Relaxed surfaces of Ge3Se5F2 (P21)

Miller indices refer to the conventional cell with roughly a = 5.7 Å, b = 5.7 Å, c = 31.6 Å, beta = 94.1°. A slab's termination, or an adsorbate's site, needn't be the most stable one. Unless it was free, the lattice is the bulk crystal's, which may come from another functional.

A (001) slab (8 F, 12 Ge and 20 Se atoms), relaxed in r2SCAN+rVV10:
40
Lattice="5.5451 0 0 0 5.5623 0 0 0 46.583" pbc="T T F"
F 0.574 3.251 7.177
F 0.35 0.863 8.491
Ge 0.031 2.535 8.616
F 3.873 2.68 8.635
Se 1.095 3.568 10.394
F 4.537 1.078 11.118
Ge 5.487 2.26 11.971
Se 4.006 3.711 13.085
Se 1.28 0.798 13.245
Ge 2.709 2.259 14.437
Se 4.147 0.875 15.707
Se 1.258 3.636 15.708
Ge 2.687 5.054 16.96
Se 1.302 0.928 18.234
Se 4.072 3.61 18.227
Ge 5.459 5.047 19.497
Se 4.019 0.876 20.761
Se 1.355 3.656 20.761
Ge 5.46 2.265 22.025
Se 1.301 0.822 23.291
Se 4.073 3.706 23.292
Ge 2.687 2.263 24.558
Se 4.127 0.872 25.823
Se 1.246 3.652 25.822
Ge 2.687 5.043 27.086
Se 4.075 3.6 28.349
Se 1.3 0.918 28.356
Ge 5.459 5.036 29.623
Se 4.031 0.892 30.875
Se 1.374 3.654 30.876
Ge 5.482 2.269 32.146
Se 4.052 3.73 33.338
Se 1.233 0.818 33.498
Ge 2.715 2.268 34.612
F 1.765 3.451 35.465
Se 3.867 0.96 36.189
F 1.101 1.848 37.948
Ge 2.803 1.993 37.967
F 3.123 3.665 38.092
F 3.347 1.277 39.406

A (001) slab (16 F, 24 Ge and 40 Se atoms), relaxed in r2SCAN+rVV10 with the first 42 atoms held:
80
Lattice="5.5451 0 0 0 5.5623 0 0 0 78.7861" pbc="T T F"
Se 1.341 0.782 23.292
Se 4.113 3.746 23.291
Ge 2.726 2.265 24.571
Se 4.206 0.875 25.848
Se 1.246 3.654 25.848
Ge 2.727 5.045 27.125
Se 1.34 0.957 28.411
Se 4.114 3.56 28.399
Ge 5.5 5.033 29.687
Se 4.041 0.909 30.943
Se 1.464 3.668 30.958
Ge 5.534 2.275 32.234
Se 4.08 3.785 33.391
Se 1.245 0.809 33.654
Ge 2.743 2.326 34.722
F 1.776 3.588 35.489
Se 3.86 1.053 36.403
F 0.98 2.207 37.862
Ge 2.691 2.184 38.086
F 3.156 3.845 38.235
F 0.232 5.306 39.153
F 3.005 1.486 39.633
F 0.383 2.948 40.551
Ge 5.464 4.609 40.701
F 3.753 4.586 40.924
Se 1.088 0.177 42.383
F 4.549 3.204 43.297
Ge 5.515 4.466 44.064
Se 4.017 0.421 45.133
Se 1.308 3.007 45.395
Ge 2.762 4.517 46.552
Se 1.268 0.321 47.843
Se 4.237 3.124 47.828
Ge 2.727 1.76 49.099
Se 4.113 0.273 50.375
Se 1.341 3.233 50.387
Ge 5.5 1.747 51.661
Se 1.434 0.355 52.938
Se 4.018 3.138 52.938
Ge 5.499 4.527 54.215
Se 4.113 0.448 55.494
Se 1.341 3.047 55.495
F 0.627 3.254 7.195
F 0.388 0.866 8.506
Ge 0.079 2.539 8.634
F 3.923 2.695 8.655
Se 1.148 3.564 10.415
F 4.585 1.078 11.134
Ge 5.536 2.257 11.989
Se 4.052 3.707 13.103
Se 1.325 0.794 13.264
Ge 2.755 2.256 14.455
Se 4.191 0.872 15.727
Se 1.303 3.632 15.726
Ge 2.73 5.052 16.978
Se 4.116 3.609 18.246
Se 1.345 0.925 18.253
Ge 5.502 5.046 19.518
Se 4.059 0.883 20.774
Se 1.397 3.648 20.777
Ge 5.5 2.264 22.052
Ge 2.728 4.528 56.734
Se 1.287 0.347 58.012
Se 4.17 3.145 58.009
Ge 2.729 1.746 59.268
Se 4.118 0.305 60.533
Se 1.343 3.183 60.54
Ge 5.503 1.741 61.808
Se 1.419 0.358 63.06
Se 4.076 3.16 63.06
Ge 5.527 4.537 64.332
Se 4.098 0.436 65.522
Se 1.279 3.085 65.683
Ge 2.763 4.535 66.797
F 1.812 0.152 67.652
Se 3.921 3.228 68.371
F 1.15 4.097 70.131
Ge 2.851 4.253 70.152
F 3.161 0.364 70.28
F 3.399 3.539 71.591
